Relaxed structures from a DFT study of an adatom of Ag on free-standing monolayer 2H-WS2

They can include metastable forms and reference structures, such as a clean host or a free molecule. Learned potentials proposed many of the starting structures, and made any amorphous part.

A slab (AgS72W36, charge +1), relaxed in rev-vdW-DF2:
109
Lattice="19.0394 0 0 -9.5197 16.4886 0 0 0 19" pbc="T T F"
S 0 1.838 6.956
S 3.178 1.832 6.961
S 6.348 1.833 6.959
S 9.52 1.833 6.957
S 12.692 1.833 6.959
S 15.862 1.832 6.962
S -1.588 4.58 6.958
S 1.588 4.58 6.958
S 4.762 4.58 6.957
S 7.935 4.579 6.957
S 11.106 4.579 6.957
S 14.278 4.58 6.958
S -3.174 7.328 6.957
S 0 7.328 6.955
S 3.174 7.328 6.956
S 6.348 7.327 6.957
S 9.52 7.326 6.959
S 12.692 7.327 6.958
S -4.76 10.075 6.958
S -1.587 10.076 6.956
S 1.587 10.077 6.955
S 4.761 10.075 6.958
S 7.936 10.072 6.961
S 11.104 10.072 6.962
S -6.341 12.821 6.957
S -3.172 12.826 6.958
S 0 12.826 6.957
S 3.173 12.826 6.958
S 6.342 12.821 6.956
S 9.52 12.813 6.962
S -7.923 15.578 6.962
S -4.757 15.576 6.962
S -1.585 15.574 6.958
S 1.586 15.574 6.958
S 4.758 15.576 6.962
S 7.924 15.578 6.962
W 0 0.007 8.527
W 3.187 0.007 8.543
W 6.351 0.002 8.537
W 9.52 0.001 8.534
W 12.689 0.002 8.537
W 15.854 0.007 8.544
W -1.587 2.749 8.536
W 1.588 2.749 8.536
W 7.935 2.749 8.534
W 11.106 2.749 8.534
W 4.764 2.751 8.536
W 14.276 2.751 8.537
W -3.175 5.496 8.533
W 0 5.497 8.532
W 3.175 5.496 8.533
W 6.348 5.495 8.533
W 9.52 5.494 8.534
W 12.692 5.495 8.534
W -4.76 8.243 8.534
W -1.587 8.244 8.532
W 1.587 8.244 8.531
W 4.761 8.243 8.533
W 7.933 8.239 8.536
W 11.107 8.239 8.537
W -6.346 10.991 8.536
W -3.173 10.992 8.533
W 0 10.993 8.532
W 3.173 10.992 8.532
W 6.346 10.991 8.536
W 9.52 10.977 8.543
W -7.927 13.737 8.527
W -4.758 13.741 8.536
W -1.585 13.742 8.534
W 1.586 13.742 8.533
W 4.759 13.741 8.536
W 7.928 13.737 8.527
S 0.001 1.836 10.109
S 3.179 1.843 10.113
S 6.351 1.835 10.112
S 9.52 1.833 10.11
S 12.689 1.834 10.112
S 15.862 1.842 10.114
S -1.587 4.584 10.109
S 1.588 4.584 10.109
S 4.762 4.584 10.11
S 7.934 4.58 10.11
S 11.106 4.58 10.11
S 14.278 4.583 10.111
S -3.172 7.329 10.109
S 0 7.329 10.107
S 3.173 7.329 10.108
S 6.345 7.325 10.11
S 9.52 7.323 10.112
S 12.695 7.325 10.111
S -4.757 10.074 10.11
S -1.585 10.076 10.108
S 1.586 10.076 10.107
S 4.757 10.074 10.109
S 7.926 10.066 10.113
S 11.113 10.067 10.113
S -6.343 12.822 10.109
S -3.17 12.823 10.109
S 0 12.823 10.109
S 3.17 12.823 10.109
S 6.343 12.822 10.109
S 9.52 12.829 10.099
S -7.937 15.57 10.099
S -4.748 15.572 10.113
S -1.582 15.572 10.111
S 1.583 15.572 10.111
S 4.749 15.571 10.114
S 7.938 15.57 10.1
Ag 9.527 14.649 12.045

A slab (AgS72W36, net moment 1 μB), relaxed in r2SCAN+rVV10:
109
Lattice="19.0199 0 0 -9.5099 16.4717 0 0 0 19" pbc="T T F"
S 0 1.827 6.894
S 3.171 1.83 6.888
S 6.341 1.83 6.887
S 9.51 1.83 6.886
S 12.68 1.83 6.887
S 15.849 1.83 6.888
S -1.584 4.573 6.891
S 1.585 4.573 6.891
S 4.755 4.576 6.888
S 7.925 4.575 6.886
S 11.095 4.575 6.886
S 14.266 4.576 6.887
S -3.169 7.321 6.89
S 0 7.32 6.89
S 3.17 7.321 6.89
S 6.339 7.321 6.888
S 9.51 7.32 6.887
S 12.681 7.321 6.888
S -4.757 10.068 6.892
S -1.585 10.066 6.89
S 1.586 10.066 6.89
S 4.757 10.068 6.892
S 7.926 10.065 6.889
S 11.094 10.065 6.889
S -6.343 12.813 6.894
S -3.172 12.812 6.891
S 0 12.811 6.89
S 3.173 12.812 6.891
S 6.343 12.813 6.894
S 9.51 12.815 6.893
S -7.928 15.554 6.893
S -4.754 15.558 6.888
S -1.584 15.556 6.887
S 1.585 15.556 6.887
S 4.755 15.557 6.888
S 7.928 15.554 6.893
W 3.172 0.001 8.448
W 9.51 0 8.45
W 15.848 0.001 8.447
W 7.926 2.745 8.449
W 11.094 2.745 8.449
W 9.51 5.489 8.449
W 12.68 5.49 8.45
W 9.51 10.978 8.448
W 6.342 0.001 8.45
W 12.678 0.001 8.45
W 1.587 2.742 8.455
W 4.757 2.747 8.45
W 14.263 2.747 8.45
W 17.433 2.742 8.455
W -3.17 5.49 8.452
W 0 5.49 8.454
W 3.171 5.49 8.452
W 6.34 5.49 8.45
W -4.755 8.235 8.452
W -1.585 8.236 8.453
W 1.585 8.236 8.453
W 4.756 8.235 8.452
W 7.925 8.233 8.45
W 11.096 8.233 8.45
W -3.17 10.981 8.454
W 0 10.981 8.453
W 3.171 10.981 8.454
W 6.344 10.981 8.455
W 12.677 10.981 8.455
W -7.927 13.728 8.461
W -4.756 13.729 8.455
W -1.585 13.727 8.452
W 1.585 13.727 8.452
W 4.757 13.729 8.455
W 7.928 13.728 8.461
W -9.51 16.469 8.461
S 0 1.832 10.022
S 3.175 1.831 10.016
S 6.342 1.831 10.012
S 9.51 1.831 10.012
S 12.678 1.831 10.012
S 15.845 1.831 10.015
S -1.586 4.575 10.015
S 1.586 4.575 10.015
S 4.756 4.576 10.014
S 7.926 4.575 10.012
S 11.094 4.575 10.012
S 14.264 4.576 10.014
S -3.17 7.32 10.015
S 0 7.32 10.016
S 3.171 7.32 10.015
S 6.341 7.319 10.014
S 9.51 7.318 10.012
S 12.68 7.319 10.014
S -4.756 10.065 10.015
S -1.585 10.066 10.016
S 1.585 10.066 10.016
S 4.756 10.065 10.015
S 7.927 10.061 10.016
S 11.093 10.061 10.016
S -6.338 12.81 10.022
S -3.17 12.812 10.015
S 0 12.812 10.015
S 3.17 12.812 10.015
S 6.338 12.81 10.022
S 9.51 12.815 10.029
S -7.928 15.554 10.029
S -4.752 15.56 10.016
S -1.584 15.557 10.014
S 1.584 15.557 10.014
S 4.752 15.56 10.015
S 7.929 15.554 10.029
Ag 9.508 14.645 12.114

A slab (AgS72W36, net moment 1 μB), relaxed in rev-vdW-DF2:
109
Lattice="19.0394 0 0 -9.5197 16.4886 0 0 0 19" pbc="T T F"
S 3.175 1.831 6.847
S 6.348 1.832 6.847
S 9.52 1.832 6.847
S 12.693 1.833 6.847
S 15.865 1.832 6.847
S -1.586 4.578 6.849
S 1.586 4.578 6.849
S 4.76 4.58 6.847
S 7.933 4.58 6.846
S 11.106 4.58 6.846
S 14.28 4.581 6.847
S -3.173 7.329 6.848
S 0 7.328 6.849
S 3.173 7.328 6.848
S 6.346 7.328 6.846
S 9.52 7.327 6.847
S 12.693 7.328 6.847
S -1.587 10.077 6.849
S 1.587 10.077 6.849
S 4.761 10.078 6.849
S 7.934 10.075 6.847
S 11.105 10.075 6.847
S 0 12.825 6.849
S 3.175 12.826 6.85
S 9.52 12.828 6.849
S -7.936 15.571 6.849
S -4.759 15.574 6.847
S -1.586 15.572 6.848
S 1.587 15.572 6.847
S 4.76 15.574 6.847
S 7.936 15.571 6.849
S 0 1.829 6.851
S -4.762 10.078 6.85
S -6.349 12.826 6.852
S -3.175 12.826 6.851
S 6.349 12.826 6.851
W 3.175 0.001 8.419
W 6.349 0.001 8.423
W 9.52 0 8.423
W 12.692 0.001 8.422
W 15.865 0.001 8.418
W 1.589 2.745 8.425
W 4.762 2.749 8.422
W 7.934 2.748 8.422
W 11.106 2.749 8.422
W 14.279 2.75 8.422
W 17.452 2.746 8.425
W -3.174 5.496 8.423
W 0 5.496 8.424
W 3.174 5.496 8.423
W 6.347 5.496 8.422
W 9.52 5.495 8.422
W 12.693 5.496 8.422
W -4.761 8.244 8.424
W -1.587 8.245 8.424
W 1.586 8.244 8.424
W 4.76 8.244 8.423
W 7.932 8.242 8.422
W 11.106 8.242 8.422
W -3.174 10.993 8.425
W 0 10.993 8.424
W 3.174 10.993 8.424
W 6.349 10.992 8.425
W 9.519 10.991 8.418
W 12.689 10.992 8.426
W -4.761 13.744 8.426
W -1.587 13.741 8.424
W 1.587 13.741 8.424
W 4.762 13.744 8.425
W 7.936 13.742 8.43
W 11.103 13.742 8.431
W -9.52 16.486 8.43
S 0.001 1.834 10.005
S 3.177 1.832 9.999
S 6.348 1.833 9.997
S 9.52 1.833 9.998
S 12.692 1.833 9.997
S 15.863 1.833 9.999
S -1.587 4.58 9.999
S 1.587 4.579 9.999
S 4.761 4.581 9.998
S 7.934 4.58 9.998
S 11.106 4.58 9.998
S 14.279 4.581 9.999
S -3.174 7.328 9.999
S 0 7.328 9.999
S 3.173 7.328 9.998
S 6.346 7.327 9.998
S 9.519 7.327 9.997
S 12.692 7.328 9.999
S -4.761 10.076 10
S -1.587 10.077 10
S 1.587 10.076 9.999
S 4.761 10.076 9.999
S 7.934 10.073 9.999
S 11.104 10.073 10
S -6.345 12.824 10.005
S -3.174 12.826 10
S 0 12.825 9.999
S 3.174 12.826 9.999
S 6.345 12.824 10.005
S 9.519 12.831 10.009
S -7.939 15.57 10.01
S -4.758 15.576 10
S -1.586 15.573 9.999
S 1.587 15.573 9.999
S 4.759 15.576 9.999
S 7.94 15.569 10.009
Ag 9.518 14.658 12.154

A slab (AgS72W36, charge -1), relaxed in rev-vdW-DF2:
109
Lattice="19.0394 0 0 -9.5197 16.4886 0 0 0 19" pbc="T T F"
S 0 1.818 6.83
S 3.174 1.826 6.815
S 6.346 1.832 6.811
S 9.52 1.832 6.808
S 12.693 1.832 6.811
S 15.866 1.826 6.815
S -1.584 4.572 6.82
S 1.584 4.572 6.82
S 4.758 4.581 6.811
S 7.933 4.58 6.808
S 11.106 4.58 6.808
S 14.282 4.581 6.811
S -3.173 7.329 6.816
S 0 7.328 6.816
S 3.173 7.329 6.816
S 6.345 7.33 6.811
S 9.52 7.329 6.811
S 12.694 7.33 6.811
S -4.766 10.083 6.82
S -1.587 10.077 6.816
S 1.588 10.077 6.816
S 4.766 10.083 6.82
S 7.939 10.08 6.815
S 11.101 10.079 6.815
S -6.359 12.832 6.83
S -3.182 12.827 6.82
S 0 12.824 6.816
S 3.182 12.827 6.82
S 6.359 12.832 6.829
S 9.52 12.845 6.818
S -7.951 15.563 6.819
S -4.765 15.576 6.815
S -1.587 15.571 6.811
S 1.587 15.571 6.811
S 4.765 15.577 6.815
S 7.951 15.563 6.818
W 6.349 0.001 8.386
W 9.52 0.001 8.385
W 12.69 0.001 8.386
W 1.591 2.739 8.396
W 7.934 2.749 8.384
W 11.105 2.749 8.384
W 17.448 2.739 8.396
W 4.762 2.75 8.386
W 14.277 2.75 8.386
W -3.173 5.495 8.39
W 0 5.495 8.393
W 3.173 5.495 8.389
W 6.347 5.496 8.385
W 9.52 5.495 8.384
W 12.693 5.496 8.386
W -4.761 8.245 8.39
W -1.586 8.245 8.391
W 1.586 8.245 8.391
W 4.761 8.245 8.389
W 7.932 8.242 8.386
W 11.107 8.242 8.386
W -3.174 10.993 8.393
W 0 10.992 8.391
W 3.174 10.993 8.393
W 6.357 10.993 8.396
W 9.52 11.008 8.383
W 12.683 10.993 8.396
W -4.765 13.749 8.396
W -1.588 13.741 8.39
W 1.588 13.741 8.389
W 4.765 13.75 8.396
W 7.947 13.749 8.42
W 11.092 13.749 8.42
W -6.359 16.481 8.383
W 6.36 16.481 8.383
W 9.519 16.473 8.42
S 0 1.836 9.984
S 3.181 1.826 9.968
S 6.349 1.834 9.959
S 9.52 1.835 9.961
S 12.69 1.834 9.959
S 15.859 1.826 9.968
S -1.588 4.577 9.966
S 1.588 4.577 9.966
S 4.761 4.58 9.964
S 7.935 4.579 9.961
S 11.104 4.579 9.961
S 14.278 4.58 9.964
S -3.174 7.328 9.964
S 0 7.329 9.968
S 3.174 7.328 9.964
S 6.348 7.328 9.964
S 9.52 7.326 9.959
S 12.692 7.328 9.964
S -4.764 10.077 9.966
S -1.586 10.076 9.968
S 1.586 10.076 9.968
S 4.764 10.077 9.966
S 7.942 10.073 9.968
S 11.097 10.073 9.968
S -6.343 12.823 9.984
S -3.176 12.828 9.966
S 0 12.826 9.964
S 3.176 12.828 9.966
S 6.343 12.823 9.984
S 9.519 12.842 10.014
S -7.948 15.564 10.014
S -4.761 15.582 9.968
S -1.586 15.574 9.964
S 1.587 15.574 9.964
S 4.761 15.582 9.968
S 7.948 15.564 10.014
Ag 9.516 14.657 12.192
